Relaxed surfaces of V3GaC2 (P63/mmc)

Miller indices refer to the conventional cell with roughly a = 3.0 Å, c = 17.5 Å. A slab's termination, or an adsorbate's site, needn't be the most stable one. Unless it was free, the lattice is the bulk crystal's, which may come from another functional.

A (10-12) slab (20 C, 10 Ga and 30 V atoms), relaxed in r2SCAN:
60
Lattice="2.9187 0 0 0 18.3141 0 0 0 28.7828" pbc="T T F"
V 1.459 5.889 7.563
Ga 1.459 3.348 8.281
C 0 6.874 8.325
V 0 1.167 8.765
C 1.459 18.21 8.974
V 1.459 7.625 9.622
V 0 5.28 9.689
V 0 16.921 9.676
C 1.459 15.451 9.934
V 0 14.302 10.539
C 0 8.727 10.563
Ga 1.459 12.018 10.677
Ga 0 2.857 10.754
C 1.459 6.081 10.827
V 1.459 0.561 10.979
C 0 17.614 11.514
V 1.459 9.446 11.65
V 0 7.023 11.988
V 1.459 16.224 12.02
V 1.459 4.629 12.162
C 0 14.809 12.428
V 1.459 13.56 12.967
C 1.459 8.03 13.071
Ga 0 11.292 13.051
Ga 1.459 2.129 13.196
C 0 5.399 13.265
V 0 18.199 13.409
C 1.459 16.945 13.929
V 0 8.809 14.173
V 1.459 6.366 14.391
V 0 15.523 14.391
V 0 3.924 14.61
C 1.459 14.101 14.854
V 0 12.848 15.374
C 0 7.333 15.518
Ga 1.459 10.603 15.586
Ga 0 1.441 15.732
C 1.459 4.703 15.712
V 1.459 17.487 15.816
C 0 16.237 16.355
V 1.459 8.103 16.621
V 0 5.71 16.794
V 1.459 14.823 16.763
V 1.459 3.286 17.132
C 0 13.432 17.269
V 1.459 12.171 17.804
C 1.459 6.651 17.956
Ga 0 9.876 18.029
Ga 1.459 0.714 18.106
C 0 4.005 18.22
V 0 16.745 18.244
C 1.459 15.595 18.849
V 0 7.452 19.094
V 0 14.126 19.107
V 1.459 5.107 19.161
C 1.459 12.836 19.809
V 0 11.565 20.018
C 0 5.858 20.457
Ga 1.459 9.385 20.502
V 1.459 6.843 21.22

A (10-18) slab (28 C, 14 Ga and 42 V atoms), relaxed in r2SCAN:
84
Lattice="2.9187 0 0 0 26.8094 0 0 0 25.7635" pbc="T T F"
V 0 8.909 7.354
C 1.459 10.172 7.42
C 0 0.114 7.626
V 0 1.958 7.573
Ga 0 4.837 7.844
Ga 0 18.541 7.875
V 0 11.568 8.002
C 1.459 13.033 8.111
C 0 23.004 8.135
V 0 24.991 8.176
V 0 21.144 8.446
V 0 14.205 8.651
V 1.459 6.856 8.926
V 1.459 0.355 8.983
C 0 8.19 9.143
Ga 1.459 16.439 9.285
Ga 1.459 3.001 9.548
C 1.459 25.176 9.462
V 1.459 9.637 9.582
C 1.459 21.05 9.73
V 1.459 23.13 9.668
C 0 11.086 9.92
V 1.459 12.438 10.14
V 1.459 19.068 10.071
V 0 4.956 10.636
C 1.459 6.291 10.813
V 0 25.239 10.83
C 0 23.276 11.135
Ga 0 1.092 11.205
V 0 7.74 11.195
Ga 0 14.495 11.183
V 0 21.189 11.278
C 0 19.103 11.397
C 1.459 9.186 11.574
V 0 17.123 11.637
V 0 10.529 11.814
V 1.459 3.063 12.299
C 0 4.394 12.522
V 1.459 23.295 12.47
Ga 1.459 12.544 12.8
C 1.459 21.331 12.767
V 1.459 5.838 12.882
V 1.459 19.243 12.882
C 1.459 17.155 12.996
Ga 1.459 25.941 12.964
C 0 7.282 13.242
V 1.459 15.19 13.294
V 1.459 8.613 13.465
V 0 1.147 13.949
V 0 21.363 14.126
C 1.459 2.49 14.19
C 0 19.383 14.367
V 0 17.296 14.486
V 0 3.936 14.568
Ga 0 10.584 14.559
C 0 15.209 14.629
Ga 0 23.991 14.581
V 0 13.247 14.934
C 1.459 5.385 14.951
V 0 6.72 15.127
V 1.459 26.047 15.623
V 1.459 19.418 15.693
C 0 0.59 15.844
C 1.459 17.435 16.033
V 1.459 15.356 16.096
V 1.459 2.039 16.182
Ga 1.459 8.675 16.216
C 1.459 13.309 16.302
Ga 1.459 22.047 16.478
C 0 3.486 16.62
V 1.459 4.82 16.837
V 1.459 11.321 16.78
V 0 24.28 17.113
V 0 17.342 17.318
V 0 13.494 17.587
C 0 15.481 17.629
C 1.459 25.452 17.653
V 0 0.108 17.762
Ga 0 6.839 17.919
Ga 0 19.945 17.888
C 0 11.562 18.137
V 0 9.718 18.19
C 1.459 1.503 18.344
V 0 2.767 18.409

A (20-23) slab (36 C, 18 Ga and 54 V atoms), relaxed in r2SCAN with the first 57 atoms held:
108
Lattice="2.9187 0 0 1.4593 36.0124 0 0 0 28.7361" pbc="T T F"
Ga 1.459 12.374 11.604
V 1.459 28.231 11.572
C 2.919 9.1 11.761
V 2.919 25.812 11.913
C 2.919 33.565 11.859
C 2.919 18.058 11.967
C 1.459 6.511 12.065
Ga 2.919 3.238 12.222
V 1.459 23.393 12.254
V 1.459 16.676 12.531
V 1.459 32.352 12.46
V 1.459 1 12.602
V 1.459 9.958 12.808
Ga 2.919 30.114 12.84
C 1.459 26.84 12.996
V 2.919 7.539 13.149
C 2.919 15.293 13.095
C 1.459 35.799 13.202
C 2.919 24.252 13.301
V 1.459 5.121 13.489
Ga 1.459 20.978 13.457
V 1.459 14.079 13.695
V 2.919 18.74 13.837
V 2.919 34.416 13.766
V 2.919 27.698 14.043
Ga 2.919 11.841 14.075
C 1.459 8.567 14.232
C 1.459 33.033 14.33
C 1.459 17.526 14.438
V 1.459 25.28 14.384
C 2.919 5.979 14.536
Ga 1.459 2.705 14.693
V 2.919 22.861 14.725
V 2.919 31.82 14.931
V 2.919 16.143 15.002
V 2.919 0.467 15.073
V 2.919 9.426 15.279
Ga 1.459 29.582 15.311
C 2.919 26.308 15.467
V 1.459 7.007 15.62
C 1.459 14.761 15.566
C 2.919 35.266 15.673
C 1.459 23.719 15.772
Ga 2.919 20.445 15.928
V 2.919 4.588 15.96
V 2.919 13.547 16.166
V 1.459 33.884 16.237
V 1.459 18.207 16.308
Ga 1.459 11.309 16.546
V 1.459 27.166 16.514
C 2.919 8.035 16.703
C 2.919 32.501 16.801
C 2.919 16.994 16.909
V 2.919 24.747 16.855
C 1.459 5.447 17.007
Ga 2.919 2.173 17.164
V 1.459 22.329 17.196
Ga 2.919 4.264 7.422
V 1.459 24.445 7.623
V 1.459 2.042 7.909
C 2.919 0.765 8.176
C 2.919 25.481 8.325
Ga 1.459 21.904 8.474
V 1.459 6.095 8.771
V 2.919 35.514 8.942
V 2.919 19.734 9.086
C 1.459 34.057 9.309
C 1.459 18.481 9.39
C 2.919 7.146 9.546
V 1.459 26.311 9.583
V 2.919 23.939 9.745
Ga 1.459 3.738 9.851
V 2.919 32.948 9.993
V 2.919 1.504 10.151
V 2.919 17.234 10.175
Ga 1.459 30.679 10.323
C 1.459 15.772 10.53
C 2.919 27.458 10.488
C 1.459 0.281 10.745
V 1.459 7.992 10.783
C 1.459 24.795 10.839
V 2.919 5.652 11.025
Ga 2.919 21.554 10.954
V 2.919 14.675 11.226
V 1.459 19.273 11.349
V 1.459 34.946 11.346
V 1.459 15.583 17.335
V 1.459 31.287 17.421
V 2.919 35.893 17.538
V 1.459 8.915 17.787
Ga 2.919 29 17.818
C 1.459 25.758 17.927
V 2.919 6.543 17.953
C 2.919 14.339 18.135
C 1.459 34.788 18.23
C 2.919 23.073 18.278
V 1.459 13.09 18.442
V 2.919 33.328 18.59
Ga 2.919 10.935 19.044
V 2.919 26.611 19.022
C 1.459 7.37 19.214
V 1.459 24.248 19.191
C 1.459 32.082 19.377
V 2.919 30.825 19.676
V 2.919 8.401 19.918
Ga 1.459 28.651 20.301
C 2.919 25.068 20.443
V 1.459 26.119 21.14

A (10-13) slab (20 C, 10 Ga and 30 V atoms), relaxed in r2SCAN with the first 29 atoms held:
60
Lattice="2.9187 0 0 1.4593 19.1664 0 0 0 28.7551" pbc="T T F"
V 2.919 13.394 11.536
V 1.459 3.644 11.923
V 2.919 6.083 12.056
V 1.459 8.522 12.189
Ga 1.459 1.041 12.636
V 1.459 17.939 12.576
C 2.919 16.632 12.931
C 2.919 4.284 13.116
V 1.459 15.166 13.217
C 1.459 6.882 13.318
C 2.919 13.7 13.503
Ga 2.919 10.125 13.797
V 1.459 12.394 13.857
V 2.919 2.644 14.244
V 1.459 5.083 14.378
V 2.919 7.522 14.511
V 2.919 16.939 14.898
Ga 2.919 0.041 14.958
C 1.459 15.632 15.252
C 1.459 3.284 15.437
V 2.919 14.166 15.538
C 2.919 5.882 15.639
C 1.459 12.7 15.824
Ga 1.459 9.125 16.119
V 2.919 11.394 16.179
V 1.459 1.644 16.566
V 2.919 4.083 16.699
V 1.459 6.522 16.832
V 1.459 15.939 17.219
V 1.459 5.581 7.581
Ga 1.459 2.925 7.929
V 2.919 0.685 8.12
C 2.919 18.561 8.165
C 2.919 6.462 8.472
V 1.459 17.204 8.701
C 2.919 15.693 8.774
V 1.459 14.52 9.259
V 2.919 4.671 9.565
V 1.459 7.026 9.868
V 2.919 18.945 10.246
Ga 2.919 2.098 10.298
C 1.459 17.628 10.622
C 1.459 5.293 10.806
V 2.919 16.179 10.949
C 2.919 7.976 10.979
C 1.459 14.703 11.168
Ga 1.459 11.168 11.362
Ga 2.919 18.201 17.321
V 1.459 13.173 17.74
C 2.919 14.69 17.662
C 2.919 2.194 17.781
C 1.459 4.869 17.931
V 1.459 10.478 18.304
C 2.919 11.775 18.255
Ga 2.919 8.184 18.591
V 1.459 3.14 18.893
V 2.919 5.492 19.143
C 2.919 3.727 20.29
Ga 1.459 7.2 20.816
V 1.459 4.65 21.138

A (10-14) slab (20 C, 10 Ga and 30 V atoms), relaxed in r2SCAN:
60
Lattice="2.9187 0 0 0 20.2996 0 0 0 25.0214" pbc="T T F"
C 1.459 8.082 7.301
V 0 3.947 7.782
C 0 17.969 7.916
V 1.459 19.26 8.03
Ga 0 1.227 8.114
Ga 0 11.525 8.072
V 1.459 6.42 8.215
C 0 15.045 8.174
V 0 8.741 8.284
V 1.459 16.538 8.276
V 1.459 13.779 8.477
C 1.459 4.431 8.909
C 0 7.035 9.421
V 1.459 2.665 9.934
V 0 18.098 10.019
Ga 1.459 10.215 10.181
C 1.459 16.747 10.233
V 0 5.089 10.31
Ga 1.459 0.065 10.373
C 1.459 13.802 10.432
V 0 15.276 10.384
V 0 12.454 10.646
V 1.459 7.534 10.7
C 0 3.199 11.171
C 1.459 5.762 11.629
V 0 1.451 12.137
V 1.459 16.848 12.216
C 0 15.501 12.412
V 1.459 3.855 12.511
Ga 0 8.927 12.492
V 1.459 14.005 12.511
Ga 0 19.083 12.529
C 0 12.508 12.61
V 1.459 11.162 12.805
V 0 6.259 12.884
C 1.459 1.949 13.393
C 0 4.512 13.85
V 1.459 0.176 14.321
V 0 15.556 14.376
Ga 1.459 7.645 14.649
V 0 12.734 14.637
C 1.459 14.208 14.589
V 0 2.621 14.711
C 1.459 11.262 14.789
Ga 1.459 17.795 14.84
V 0 9.911 15.003
V 1.459 5.045 15.087
C 0 0.675 15.601
C 1.459 3.279 16.113
V 1.459 14.231 16.545
V 1.459 11.471 16.745
V 0 19.268 16.737
V 1.459 1.29 16.807
C 0 12.964 16.848
Ga 0 6.483 16.907
Ga 0 16.485 16.95
V 1.459 8.749 16.992
C 0 10.041 17.105
V 0 3.763 17.239
C 1.459 19.928 17.721

A (10-15) slab (20 C, 10 Ga and 30 V atoms), relaxed in r2SCAN with the first 24 atoms held:
60
Lattice="2.9187 0 0 1.4593 21.6696 0 0 0 24.4871" pbc="T T F"
V 2.919 7.149 10.395
Ga 1.459 12.198 10.908
C 2.919 5.165 11.044
V 1.459 9.503 11.047
C 1.459 15.754 11.386
V 2.919 17.247 11.421
V 2.919 20.092 11.39
V 2.919 14.402 11.453
C 1.459 18.74 11.456
V 2.919 3.321 11.795
C 1.459 7.66 11.798
Ga 2.919 0.626 11.935
V 1.459 5.675 12.448
Ga 2.919 10.724 12.961
C 1.459 3.691 13.098
V 2.919 8.029 13.101
C 2.919 14.28 13.44
V 1.459 18.618 13.443
V 1.459 12.928 13.506
V 1.459 15.773 13.474
C 2.919 17.266 13.509
V 1.459 1.847 13.848
C 2.919 6.185 13.851
Ga 2.919 20.822 13.988
C 0 0.001 7.227
C 1.459 18.73 7.197
V 2.919 17.479 7.412
V 2.919 20.225 7.446
V 1.459 1.275 7.474
C 1.459 10.452 7.741
Ga 2.919 3.525 7.793
V 2.919 6.28 7.763
V 1.459 8.695 8.453
V 2.919 10.995 8.794
Ga 2.919 13.747 8.76
C 1.459 6.643 8.933
C 2.919 17.235 9.315
V 1.459 21.574 9.336
V 1.459 15.877 9.413
V 1.459 18.725 9.422
C 2.919 20.209 9.416
C 2.919 9.167 9.723
V 1.459 4.775 9.752
Ga 1.459 2.134 9.906
V 2.919 4.2 14.492
V 1.459 6.558 15.111
C 2.919 2.185 15.172
Ga 1.459 9.264 15.206
V 2.919 11.573 15.375
V 2.919 14.301 15.412
V 2.919 17.075 15.471
C 1.459 12.84 15.621
C 1.459 15.785 15.657
C 1.459 4.708 15.959
V 2.919 0.355 16.1
Ga 1.459 19.292 16.062
V 1.459 2.655 16.44
V 2.919 5.053 17.138
Ga 2.919 7.609 17.14
C 1.459 0.898 17.152

A (10-16) slab (24 C, 12 Ga and 36 V atoms), relaxed in r2SCAN:
72
Lattice="2.9187 0 0 0 23.2347 0 0 0 26.0496" pbc="T T F"
Ga 0 3.492 7.223
V 0 6.031 7.437
C 1.459 10.172 7.734
C 1.459 18.527 8.009
V 0 17.269 8.111
V 1.459 8.367 8.319
C 1.459 21.446 8.315
V 0 19.986 8.403
C 1.459 6.285 8.642
V 0 22.676 8.695
V 0 10.633 8.824
Ga 1.459 1.714 8.992
Ga 0 13.402 9.087
V 1.459 4.383 9.345
C 0 8.745 9.621
V 1.459 15.466 9.936
C 0 16.82 9.983
V 0 6.681 10.136
V 1.459 18.304 10.224
C 0 19.781 10.369
V 1.459 21.149 10.411
C 0 4.635 10.635
V 1.459 8.982 10.97
Ga 1.459 11.713 10.962
Ga 0 0.073 11.182
V 0 2.725 11.206
C 1.459 7.066 11.563
V 0 13.808 11.866
C 1.459 15.158 11.876
V 1.459 5.018 12.068
V 0 16.638 12.065
C 1.459 18.128 12.254
V 0 19.493 12.32
C 1.459 2.969 12.531
V 0 7.303 12.879
Ga 0 10.004 12.988
Ga 1.459 21.617 13.062
V 1.459 1.083 13.17
C 0 5.417 13.518
V 1.459 12.128 13.73
C 0 13.492 13.796
V 0 3.368 13.981
V 1.459 14.983 13.985
C 0 16.462 14.174
V 1.459 17.813 14.184
C 0 1.32 14.487
V 1.459 5.661 14.844
Ga 1.459 8.313 14.868
Ga 0 19.907 15.087
V 0 22.639 15.08
C 1.459 3.751 15.414
V 0 10.471 15.639
C 1.459 11.839 15.681
V 0 13.317 15.826
V 1.459 1.705 15.913
C 1.459 14.8 16.067
V 0 16.155 16.113
C 1.459 22.876 16.429
V 0 4.003 16.704
Ga 1.459 18.218 16.962
Ga 0 6.672 17.057
V 1.459 20.988 17.225
C 0 2.101 17.408
V 1.459 8.945 17.355
V 1.459 11.634 17.646
V 0 0.019 17.731
C 0 10.175 17.735
V 1.459 14.352 17.938
C 0 13.094 18.041
C 0 21.449 18.315
V 1.459 2.355 18.613
Ga 1.459 4.894 18.827
